Relaxed structures from a DFT study of these cases:
- H2O adsorbed on a full inhibitor layer of methanethiol (bound by MeSH → CH3S* + ½ H2; 6.1 per nm²) on bare Cu(111)
- the reaction CH3S* + H2O → MeSH + OH* at a full inhibitor layer of methanethiol (bound by MeSH → CH3S* + ½ H2; 6.1 per nm²) on bare Cu(111)

They can include metastable forms and reference structures, such as a clean host or a free molecule. Learned potentials proposed many of the starting structures, and made any amorphous part.

A slab (C9Cu108H29OS9), relaxed in r2SCAN+rVV10 with the first 54 atoms held:
156
Lattice="13.0813 0 0 -6.5407 11.3288 0 0 0 25" pbc="T T F"
Cu 2.907 0 6
Cu 7.267 0 6
Cu 11.628 0 6
Cu 0.727 1.259 6
Cu 5.087 1.259 6
Cu 9.448 1.259 6
Cu -1.454 2.518 6
Cu 2.907 2.518 6
Cu 7.267 2.518 6
Cu 0.727 3.776 6
Cu 5.087 3.776 6
Cu 9.448 3.776 6
Cu -1.454 5.035 6
Cu 2.907 5.035 6
Cu 7.267 5.035 6
Cu -3.634 6.294 6
Cu 0.727 6.294 6
Cu 5.087 6.294 6
Cu -1.454 7.553 6
Cu 2.907 7.553 6
Cu 7.267 7.553 6
Cu -3.634 8.811 6
Cu 0.727 8.811 6
Cu 5.087 8.811 6
Cu -5.814 10.07 6
Cu -1.453 10.07 6
Cu 2.907 10.07 6
Cu 1.454 0 8.056
Cu 5.814 0 8.056
Cu 10.174 0 8.056
Cu -0.727 1.259 8.056
Cu 3.634 1.259 8.056
Cu 7.994 1.259 8.056
Cu 1.454 2.518 8.056
Cu 5.814 2.518 8.056
Cu 10.174 2.518 8.056
Cu -0.727 3.776 8.056
Cu 3.634 3.776 8.056
Cu 7.994 3.776 8.056
Cu -2.907 5.035 8.056
Cu 1.454 5.035 8.056
Cu 5.814 5.035 8.056
Cu -0.727 6.294 8.056
Cu 3.634 6.294 8.056
Cu 7.994 6.294 8.056
Cu -2.907 7.553 8.056
Cu 1.454 7.553 8.056
Cu 5.814 7.553 8.056
Cu -5.087 8.811 8.056
Cu -0.727 8.811 8.056
Cu 3.634 8.811 8.056
Cu -2.907 10.07 8.056
Cu 1.454 10.07 8.056
Cu 5.814 10.07 8.056
Cu 13.07 0.005 10.118
Cu 2.168 1.247 10.137
Cu 6.53 1.247 10.113
Cu 10.886 1.245 10.103
Cu 0 2.514 10.078
Cu 4.353 2.508 10.087
Cu 8.725 2.5 10.077
Cu 2.16 3.758 10.122
Cu 6.537 3.752 10.103
Cu 10.888 3.779 10.116
Cu -0.015 5.025 10.14
Cu 4.35 5.035 10.109
Cu 8.719 5.026 10.094
Cu -2.175 6.298 10.081
Cu 2.162 6.291 10.079
Cu 6.536 6.28 10.088
Cu -0.01 7.54 10.143
Cu 4.347 7.533 10.115
Cu 8.702 7.556 10.127
Cu -2.197 8.799 10.128
Cu 2.169 8.793 10.132
Cu 6.53 8.79 10.116
Cu 4.368 10.047 10.081
Cu -4.355 10.072 10.082
Cu -0.008 10.06 10.084
Cu -2.192 11.313 10.126
Cu 2.187 11.304 10.098
Cu 7.322 0.011 12.1
Cu 7.302 2.509 12.147
Cu 11.618 2.52 12.083
Cu 5.123 3.82 12.115
Cu 2.884 5.039 12.103
Cu 7.304 5.003 12.103
Cu -3.632 6.294 12.096
Cu 2.941 10.04 12.14
Cu -1.472 10.052 12.141
Cu 7.255 10.069 12.083
Cu 2.864 0.014 12.192
Cu 11.615 0.041 12.15
Cu 0.677 1.235 12.18
Cu 5.125 1.218 12.15
Cu 9.45 1.222 12.156
Cu 2.895 2.528 12.152
Cu 0.68 3.781 12.187
Cu 9.433 3.804 12.159
Cu -1.507 5.002 12.176
Cu 0.72 6.252 12.174
Cu 5.076 6.271 12.164
Cu 2.94 7.521 12.168
Cu -1.491 7.561 12.186
Cu 7.263 7.561 12.2
Cu -3.689 8.791 12.174
Cu 0.735 8.797 12.172
Cu 5.093 8.772 12.156
S 4.367 2.454 13.856
S 6.459 6.334 13.949
S -0.056 10.059 13.895
S 4.451 10.113 13.945
S 8.872 2.502 13.974
S -1.723 6.261 14.042
S 1.97 6.705 14.028
S 0.629 2.5 14.052
S -3.734 10.042 14.052
H 7.07 9.465 14.737
H 3.766 5.227 14.77
H -1.49 3.371 14.883
H -3.827 7.156 14.876
H 11.645 1.59 14.964
H 2.149 4.509 15.035
H 9.28 5.37 14.957
H 6.949 1.54 15.095
C -0.868 2.507 15.115
H 6.901 3.326 15.134
C 2.744 5.42 15.091
C -3.22 6.28 15.107
C -5.243 10.151 15.09
H 2.549 11.058 15.118
H -5.624 11.172 15.06
C 7.536 2.447 15.239
H 2.581 9.271 15.227
H 5.052 7.81 15.266
C 3.178 10.183 15.271
H 3.742 0.73 15.406
C 3.919 1.802 15.505
C 5.804 7.06 15.506
H 0.081 8.249 15.498
C -0.416 9.217 15.487
H -1.496 9.101 15.562
H 3.015 2.31 15.838
H -0.211 5.732 15.803
H 6.635 7.51 16.047
H -0.512 2.569 16.144
H 2.716 5.809 16.108
H -2.862 6.338 16.136
H 5.37 6.255 16.095
H -4.949 9.89 16.108
H 4.749 1.999 16.182
H 8.025 2.438 16.213
H 3.709 10.251 16.221
H -0.039 9.855 16.287
O 0.034 5.547 16.725
H -0.712 5.044 17.061

A slab (C9Cu108H29OS9), relaxed in r2SCAN+rVV10 with the first 54 atoms held:
156
Lattice="13.0813 0 0 -6.5407 11.3288 0 0 0 25" pbc="T T F"
Cu 2.907 0 6
Cu 7.267 0 6
Cu 11.628 0 6
Cu 0.727 1.259 6
Cu 5.087 1.259 6
Cu 9.448 1.259 6
Cu -1.454 2.518 6
Cu 2.907 2.518 6
Cu 7.267 2.518 6
Cu 0.727 3.776 6
Cu 5.087 3.776 6
Cu 9.448 3.776 6
Cu -1.454 5.035 6
Cu 2.907 5.035 6
Cu 7.267 5.035 6
Cu -3.634 6.294 6
Cu 0.727 6.294 6
Cu 5.087 6.294 6
Cu -1.454 7.553 6
Cu 2.907 7.553 6
Cu 7.267 7.553 6
Cu -3.634 8.811 6
Cu 0.727 8.811 6
Cu 5.087 8.811 6
Cu -5.814 10.07 6
Cu -1.453 10.07 6
Cu 2.907 10.07 6
Cu 1.454 0 8.056
Cu 5.814 0 8.056
Cu 10.174 0 8.056
Cu -0.727 1.259 8.056
Cu 3.634 1.259 8.056
Cu 7.994 1.259 8.056
Cu 1.454 2.518 8.056
Cu 5.814 2.518 8.056
Cu 10.174 2.518 8.056
Cu -0.727 3.776 8.056
Cu 3.634 3.776 8.056
Cu 7.994 3.776 8.056
Cu -2.907 5.035 8.056
Cu 1.454 5.035 8.056
Cu 5.814 5.035 8.056
Cu -0.727 6.294 8.056
Cu 3.634 6.294 8.056
Cu 7.994 6.294 8.056
Cu -2.907 7.553 8.056
Cu 1.454 7.553 8.056
Cu 5.814 7.553 8.056
Cu -5.087 8.811 8.056
Cu -0.727 8.811 8.056
Cu 3.634 8.811 8.056
Cu -2.907 10.07 8.056
Cu 1.454 10.07 8.056
Cu 5.814 10.07 8.056
Cu 10.887 1.227 10.117
Cu 2.158 1.256 10.117
Cu 6.52 1.257 10.107
Cu 0.002 2.511 10.081
Cu 4.348 2.511 10.079
Cu 8.73 2.496 10.08
Cu 2.162 3.767 10.135
Cu 6.556 3.759 10.094
Cu 10.887 3.766 10.099
Cu -0.011 5.025 10.143
Cu 4.363 5.026 10.095
Cu 8.717 5.035 10.117
Cu -2.173 6.295 10.086
Cu 2.163 6.276 10.087
Cu 6.549 6.286 10.072
Cu -0.017 7.547 10.124
Cu 4.342 7.533 10.105
Cu 8.714 7.538 10.124
Cu -2.199 8.819 10.121
Cu 2.16 8.792 10.141
Cu 6.545 8.806 10.107
Cu -4.358 10.072 10.083
Cu -0.008 10.057 10.088
Cu 4.355 10.05 10.089
Cu -2.192 11.326 10.139
Cu 2.176 11.3 10.106
Cu 6.525 11.327 10.145
Cu 7.272 0.024 12.09
Cu 2.89 2.517 12.145
Cu 7.304 2.501 12.137
Cu 11.616 2.488 12.077
Cu 5.152 3.79 12.089
Cu 9.439 3.796 12.142
Cu -1.481 4.957 12.14
Cu 2.977 5.005 12.124
Cu 7.271 5.004 12.148
Cu 5.136 6.276 12.124
Cu -3.672 8.779 12.146
Cu 5.103 8.762 12.098
Cu -5.801 10.067 12.141
Cu 2.873 0.039 12.162
Cu 0.678 1.248 12.191
Cu 9.445 1.2 12.163
Cu 5.1 1.278 12.18
Cu 0.696 3.785 12.203
Cu -3.604 6.286 12.158
Cu 0.678 6.305 12.157
Cu 2.932 7.505 12.17
Cu -1.487 7.607 12.151
Cu 7.252 7.573 12.165
Cu 0.709 8.804 12.191
Cu 2.886 10.023 12.167
Cu -1.47 10.1 12.171
Cu 5.081 11.316 12.2
S 4.287 2.534 13.917
S 8.805 2.53 13.946
S -1.985 6.256 13.931
S 2.087 6.278 13.919
S 6.921 6.28 13.987
S -0.073 10.024 13.976
S -4.085 10.051 13.969
S 4.264 10.095 13.961
S 0.624 2.486 14.087
H 11.596 1.48 14.747
H -1.564 3.257 14.845
H 4.791 5.555 14.943
C -0.947 2.38 15.032
H 5.002 7.332 14.994
H 1.752 8.41 14.998
H 6.863 3.376 15.131
C 5.49 6.369 15.135
H 6.991 9.204 15.051
H -6.038 10.992 15.057
H 9.566 0.431 15.214
H 6.948 1.591 15.184
C -5.457 10.08 15.192
H 4.529 0.55 15.292
C 7.518 2.516 15.262
C 2.113 7.442 15.336
C 4.022 1.505 15.415
H -0.352 5.386 15.439
H 9.352 5.369 15.352
C -3.089 6.248 15.4
H -3.694 7.153 15.387
H -0.637 8.144 15.399
C -0.846 9.21 15.437
H -1.922 9.38 15.402
H 2.948 1.357 15.527
C 3.473 10.799 15.464
H 3.135 7.527 15.699
H 2.709 10.107 15.811
H 0.797 4.539 15.902
H -0.682 2.352 16.089
H 5.89 6.294 16.147
H 1.467 7.013 16.101
H 8.039 2.568 16.218
H -4.999 10.064 16.181
H 4.247 10.919 16.222
H 4.426 2.055 16.264
O 0.085 5.088 16.254
H -2.448 6.213 16.281
H -0.408 9.657 16.329

A slab (C9Cu108H27S9), relaxed in r2SCAN+rVV10 with the first 54 atoms held:
153
Lattice="13.0813 0 0 -6.5407 11.3288 0 0 0 25" pbc="T T F"
Cu 2.907 0 6
Cu 7.267 0 6
Cu 11.628 0 6
Cu 0.727 1.259 6
Cu 5.087 1.259 6
Cu 9.448 1.259 6
Cu -1.454 2.518 6
Cu 2.907 2.518 6
Cu 7.267 2.518 6
Cu 0.727 3.776 6
Cu 5.087 3.776 6
Cu 9.448 3.776 6
Cu -1.454 5.035 6
Cu 2.907 5.035 6
Cu 7.267 5.035 6
Cu -3.634 6.294 6
Cu 0.727 6.294 6
Cu 5.087 6.294 6
Cu -1.454 7.553 6
Cu 2.907 7.553 6
Cu 7.267 7.553 6
Cu -3.634 8.811 6
Cu 0.727 8.811 6
Cu 5.087 8.811 6
Cu -5.814 10.07 6
Cu -1.453 10.07 6
Cu 2.907 10.07 6
Cu 1.454 0 8.056
Cu 5.814 0 8.056
Cu 10.174 0 8.056
Cu -0.727 1.259 8.056
Cu 3.634 1.259 8.056
Cu 7.994 1.259 8.056
Cu 1.454 2.518 8.056
Cu 5.814 2.518 8.056
Cu 10.174 2.518 8.056
Cu -0.727 3.776 8.056
Cu 3.634 3.776 8.056
Cu 7.994 3.776 8.056
Cu -2.907 5.035 8.056
Cu 1.454 5.035 8.056
Cu 5.814 5.035 8.056
Cu -0.727 6.294 8.056
Cu 3.634 6.294 8.056
Cu 7.994 6.294 8.056
Cu -2.907 7.553 8.056
Cu 1.454 7.553 8.056
Cu 5.814 7.553 8.056
Cu -5.087 8.811 8.056
Cu -0.727 8.811 8.056
Cu 3.634 8.811 8.056
Cu -2.907 10.07 8.056
Cu 1.454 10.07 8.056
Cu 5.814 10.07 8.056
Cu 13.068 0.002 10.119
Cu 2.166 1.248 10.135
Cu 6.526 1.246 10.116
Cu 10.888 1.245 10.108
Cu -0.002 2.515 10.077
Cu 4.352 2.504 10.09
Cu 8.726 2.498 10.077
Cu 2.158 3.755 10.121
Cu 6.545 3.754 10.107
Cu 10.888 3.782 10.118
Cu -0.011 5.028 10.143
Cu 4.359 5.027 10.093
Cu 8.707 5.022 10.109
Cu -2.174 6.295 10.084
Cu 2.163 6.29 10.075
Cu 6.548 6.279 10.073
Cu -0.016 7.547 10.138
Cu 4.349 7.532 10.116
Cu 8.706 7.553 10.117
Cu -2.198 8.798 10.13
Cu 2.165 8.787 10.144
Cu 6.528 8.797 10.108
Cu -4.356 10.072 10.083
Cu -0.008 10.058 10.088
Cu 4.364 10.051 10.077
Cu -2.194 11.317 10.131
Cu 2.187 11.302 10.099
Cu 7.326 0.017 12.098
Cu 7.302 2.507 12.144
Cu 11.621 2.524 12.087
Cu 5.118 3.809 12.104
Cu 2.919 5.033 12.082
Cu 5.129 6.265 12.134
Cu 9.444 6.293 12.092
Cu 5.088 8.768 12.148
Cu 2.944 10.029 12.145
Cu -1.489 10.052 12.139
Cu 7.255 10.071 12.091
Cu 2.854 0.015 12.19
Cu 11.61 0.033 12.159
Cu 0.669 1.234 12.172
Cu 5.113 1.232 12.174
Cu 9.455 1.219 12.154
Cu 2.894 2.525 12.159
Cu 0.693 3.79 12.19
Cu 9.431 3.809 12.155
Cu -1.501 5.005 12.182
Cu 7.269 5.003 12.165
Cu 0.734 6.271 12.153
Cu 2.975 7.49 12.184
Cu -1.505 7.558 12.195
Cu 7.24 7.579 12.162
Cu -3.698 8.777 12.169
Cu 0.729 8.813 12.192
S 4.345 2.49 13.895
S -0.096 10.131 13.894
S 0.62 2.481 14.043
S 8.87 2.505 13.961
S 6.779 6.292 13.986
S 1.815 6.903 14.028
S -3.794 10.022 14.039
S 4.488 10.087 13.955
S -1.602 6.245 14.057
H 2.66 4.7 14.742
H 11.593 1.628 14.919
H -1.448 3.412 14.927
H 9.378 5.367 14.937
H 4.659 7.068 14.913
H 7.184 9.163 14.921
H 4.85 5.294 15.049
H -3.656 7.15 14.985
H -5.85 10.948 14.955
H 6.961 1.542 15.106
C -0.873 2.505 15.112
H 6.915 3.329 15.143
C -3.081 6.238 15.138
C 5.35 6.257 15.142
C -5.278 10.036 15.121
H 2.586 11.095 15.077
C 7.55 2.449 15.242
C 2.08 5.506 15.189
H 2.561 9.308 15.194
C 3.184 10.201 15.248
H 3.662 0.701 15.35
H -0.366 8.252 15.378
C 3.897 1.754 15.51
H 1.092 5.13 15.457
C -0.469 9.33 15.498
H -1.492 9.592 15.767
H 3.026 2.283 15.894
H -0.518 2.493 16.143
H 2.589 5.899 16.069
H 5.755 6.375 16.148
H -4.914 10.006 16.149
H 4.749 1.866 16.18
H 8.05 2.443 16.211
H -2.71 6.202 16.163
H 0.239 9.71 16.234
H 3.696 10.258 16.209

A slab (C8Cu108H25OS8), relaxed in r2SCAN+rVV10 with the first 54 atoms held:
150
Lattice="13.0813 0 0 -6.5407 11.3288 0 0 0 25" pbc="T T F"
Cu 2.907 0 6
Cu 7.267 0 6
Cu 11.628 0 6
Cu 0.727 1.259 6
Cu 5.087 1.259 6
Cu 9.448 1.259 6
Cu -1.454 2.518 6
Cu 2.907 2.518 6
Cu 7.267 2.518 6
Cu 0.727 3.776 6
Cu 5.087 3.776 6
Cu 9.448 3.776 6
Cu -1.454 5.035 6
Cu 2.907 5.035 6
Cu 7.267 5.035 6
Cu -3.634 6.294 6
Cu 0.727 6.294 6
Cu 5.087 6.294 6
Cu -1.454 7.553 6
Cu 2.907 7.553 6
Cu 7.267 7.553 6
Cu -3.634 8.811 6
Cu 0.727 8.811 6
Cu 5.087 8.811 6
Cu -5.814 10.07 6
Cu -1.453 10.07 6
Cu 2.907 10.07 6
Cu 1.454 0 8.056
Cu 5.814 0 8.056
Cu 10.174 0 8.056
Cu -0.727 1.259 8.056
Cu 3.634 1.259 8.056
Cu 7.994 1.259 8.056
Cu 1.454 2.518 8.056
Cu 5.814 2.518 8.056
Cu 10.174 2.518 8.056
Cu -0.727 3.776 8.056
Cu 3.634 3.776 8.056
Cu 7.994 3.776 8.056
Cu -2.907 5.035 8.056
Cu 1.454 5.035 8.056
Cu 5.814 5.035 8.056
Cu -0.727 6.294 8.056
Cu 3.634 6.294 8.056
Cu 7.994 6.294 8.056
Cu -2.907 7.553 8.056
Cu 1.454 7.553 8.056
Cu 5.814 7.553 8.056
Cu -5.087 8.811 8.056
Cu -0.727 8.811 8.056
Cu 3.634 8.811 8.056
Cu -2.907 10.07 8.056
Cu 1.454 10.07 8.056
Cu 5.814 10.07 8.056
Cu 10.888 1.241 10.106
Cu 2.164 1.257 10.123
Cu 6.527 1.253 10.107
Cu -0.001 2.508 10.077
Cu 4.351 2.506 10.083
Cu 8.725 2.501 10.079
Cu 2.157 3.755 10.124
Cu 6.553 3.765 10.122
Cu 10.888 3.782 10.113
Cu -0.008 5.022 10.146
Cu 4.352 5.017 10.082
Cu 8.704 5.03 10.112
Cu -2.178 6.295 10.09
Cu 2.162 6.292 10.081
Cu 6.544 6.283 10.078
Cu -0.006 7.545 10.131
Cu 4.34 7.544 10.109
Cu 8.703 7.537 10.108
Cu -2.194 8.805 10.118
Cu 2.166 8.79 10.146
Cu 6.535 8.792 10.137
Cu -4.359 10.07 10.078
Cu -0.009 10.06 10.079
Cu 4.368 10.053 10.079
Cu -2.191 11.318 10.129
Cu 2.188 11.301 10.098
Cu 6.533 11.324 10.135
Cu 7.297 0.005 12.08
Cu 11.615 2.519 12.078
Cu 5.115 3.816 12.105
Cu 9.431 3.791 12.138
Cu 2.916 5.032 12.084
Cu 5.088 6.266 12.077
Cu 9.431 6.284 12.112
Cu -3.684 8.773 12.118
Cu 2.938 10.034 12.145
Cu -5.803 10.063 12.137
Cu 2.866 0.046 12.158
Cu 11.616 0.03 12.16
Cu 0.672 1.245 12.185
Cu 9.439 1.2 12.156
Cu 5.119 1.254 12.159
Cu 2.903 2.533 12.162
Cu 7.298 2.507 12.153
Cu 0.699 3.779 12.207
Cu -1.459 4.987 12.173
Cu 7.245 5.024 12.2
Cu 0.727 6.256 12.167
Cu 2.952 7.502 12.208
Cu 7.226 7.547 12.199
Cu -1.443 7.587 12.151
Cu 0.733 8.83 12.19
Cu 5.085 8.753 12.156
Cu -1.478 10.078 12.151
O -2.204 6.312 13.514
S 4.352 2.44 13.919
S 4.477 10.079 13.946
S 8.893 2.493 13.952
S 1.805 6.842 14.049
S -3.974 10.03 13.952
S -0.168 9.972 13.981
S 0.666 2.484 14.074
S 7.298 6.286 14.088
H -2.477 6.362 14.437
H 2.984 4.76 14.658
H 5.064 7.035 14.749
H 11.646 1.602 14.94
H -1.468 3.379 14.859
H 5.275 5.277 14.981
H 6.986 1.562 15.131
C -0.856 2.511 15.102
C 5.749 6.253 15.08
H -0.527 7.847 15.095
H 7.14 9.131 15.051
H -5.943 10.919 15.058
H 2.597 11.101 15.089
C 7.59 2.46 15.25
H 6.97 3.35 15.154
C 2.359 5.494 15.165
H 2.547 9.316 15.195
C -5.334 10.025 15.184
H 4.487 0.484 15.335
C -0.796 8.877 15.32
C 3.185 10.198 15.251
C 4.013 1.459 15.433
H -1.878 9 15.377
H 2.933 1.354 15.531
H 1.471 4.993 15.547
H 2.914 5.957 15.981
H -0.532 2.565 16.142
H 6.028 6.425 16.121
H 8.104 2.454 16.211
H -0.322 9.195 16.248
H -4.864 10.021 16.168
H 3.705 10.242 16.207
H 4.425 2.012 16.277
